ZrCu2Ga2 (I4/mmm)

ZrCu2Ga2 was derived from ZrCu2Si2 (I4/mmm; itself a constructed crystal) by replacing Si by Ge, then replacing Ge by Ga.

Structure relaxed by r2SCAN in our DFT code. Relaxed separately: the hybrid HSE06 (our DFT code), PBEsol (our DFT code) and the machine-learned potential MACE-MPA-0.

Computing times, on virtual CPUs of a shared AMD EPYC server
Method | k-points | One run
r2SCAN (our DFT code) | 11×11×11 | 52 s on 1 CPU
PBEsol (our DFT code) | 11×11×11 | 43 s on 1 CPU
OFR2 (VASP) | 11×11×11 | not given
HSE06 (our DFT code) | 9×9×9 | 36 s on 8 CPUs
MACE-MPA-0 | n/a | under 1 s on 1 CPU
One run is the wall time to compute the 5-atom cell from scratch, at fixed geometry with those k-points, plus any analysis of its bands, orbitals and charges, which differs between methods.

HSE06 tends to make a metal's bands too wide and its moments too large, so a GGA is often nearer to measurement. The density of states is a broadened average over interpolated bands, and can be 20% or more from the value at the Fermi level itself.

The crystal is tetragonal (I4/mmm). Its primitive cell in POSCAR format:
ZrCu2Ga2
1.0
-3.8617 0 0
0 3.8617 0
1.9308 -1.9308 -5.1541
Ga Cu Zr
2 2 1
Direct
0.6146 0.6146 0.2293
0.3854 0.3854 0.7707
0.75 0.25 0.5
0.25 0.75 0.5
0 0 0

Property | r2SCAN | HSE06 | PBEsol | MACE-MPA-0
Formation energy (eV/atom) | −0.362 | −0.352 | −0.351 | −0.330
Volume per atom (Å³) | 15.37 | 15.62 | 15.11 | 15.78
Bulk modulus (GPa) | n/a | 123 | 134 | 118
Density of states at E_F (states/eV per atom) | 0.39 | 0.33 | 0.44 | n/a
Shear modulus (GPa) | n/a | n/a | 48 | 35
Debye temperature from elasticity (K) | n/a | n/a | 333 | 287
Highest phonon at Γ (cm⁻¹) | 290 | 290 | 296 | 257

It has no band gap in r2SCAN, and the states at the Fermi level are mainly Zr d and Ga p. It has none in HSE06 either.

At 0 K, r2SCAN finds no imaginary vibration at the zone centre.